Relaxed point defects in HfTi3N4 (Pm-3m)

Each is one defect in a periodic cell, named by the atoms that it adds and removes. Nearby atoms may have rearranged, and its site needn't be the most stable one. Unless it was free, the lattice is the bulk crystal's, which may come from another functional.

One interstitial N atom (Hf8N33Ti24), relaxed in r2SCAN with the lattice free:
65
Lattice="-8.7301 -0.017 0 0 0 8.6354 8.747 8.7471 8.6354" pbc="T T T"
N -7.041 1.67 2.154
Ti -4.163 2.096 2.154
N -2.192 2.163 2.154
Ti -6.557 2.154 4.206
N -4.348 2.159 4.326
N -0.035 2.166 4.326
Hf 0.007 4.338 4.32
N -2.188 4.352 4.32
Ti -2.192 2.163 4.404
Ti -0.029 2.147 6.471
N -6.557 2.154 6.471
Ti -4.354 2.178 6.471
N -2.192 2.163 6.471
N -4.369 4.342 6.471
Ti -2.21 4.351 6.471
N -0.011 4.356 6.471
Ti 2.198 4.373 6.471
N -2.183 6.528 6.471
N 2.182 6.536 6.471
Ti 4.37 6.518 6.471
Ti -2.192 2.163 8.539
Ti 2.182 6.536 8.539
N -4.348 2.159 8.617
N -0.035 2.166 8.617
Hf -4.375 4.335 8.647
Hf 0.007 4.338 8.623
N -2.188 4.352 8.623
N 2.179 4.38 8.617
Ti -2.183 6.528 8.604
N -0.007 6.533 8.623
N 4.371 6.54 8.623
Hf 0.009 8.72 8.647
N 2.185 8.692 8.617
N 6.552 8.72 8.623
Ti -6.557 2.154 8.737
Ti -0.22 2.229 10.789
N -6.073 2.638 10.789
N 0 4.344 10.789
N -4.298 4.412 10.789
Ti -2.154 4.429 10.789
Ti 2.115 4.565 10.789
N -2.183 6.528 10.789
Ti -0.084 6.499 10.789
N 2.182 6.536 10.789
Ti 4.448 6.573 10.789
Ti 2.249 8.508 10.789
N -0.068 8.643 10.789
Ti 6.518 8.644 10.789
N 4.364 8.728 10.789
Hf -4.375 4.335 12.931
Hf 0.009 8.72 12.931
N 2.179 4.38 12.961
Ti -2.183 6.528 12.975
N -0.007 6.533 12.956
Ti 2.182 6.536 13.039
N 4.371 6.54 12.956
N 2.185 8.692 12.961
Hf 4.357 8.735 12.955
N 6.552 8.72 12.956
Ti -0.006 6.554 15.107
N 0.003 8.714 15.107
Ti 2.166 8.699 15.107
N 4.375 8.717 15.107
Ti 6.574 8.722 15.107
Hf 4.357 8.735 17.259
